Relaxed crystal structures

Ti3CSe (Cmcm), relaxed in PBEsol:
{"group": "Cmcm", "cell": {"a": 3.225, "b": 10.398, "c": 7.994}, "sites": [["Ti", "4c", 0, 0.0548, 0.25], ["Ti", "8f", 0, 0.372, 0.0533], ["C", "4a", 0, 0, 0], ["Se", "4c", 0, 0.7442, 0.25]]}
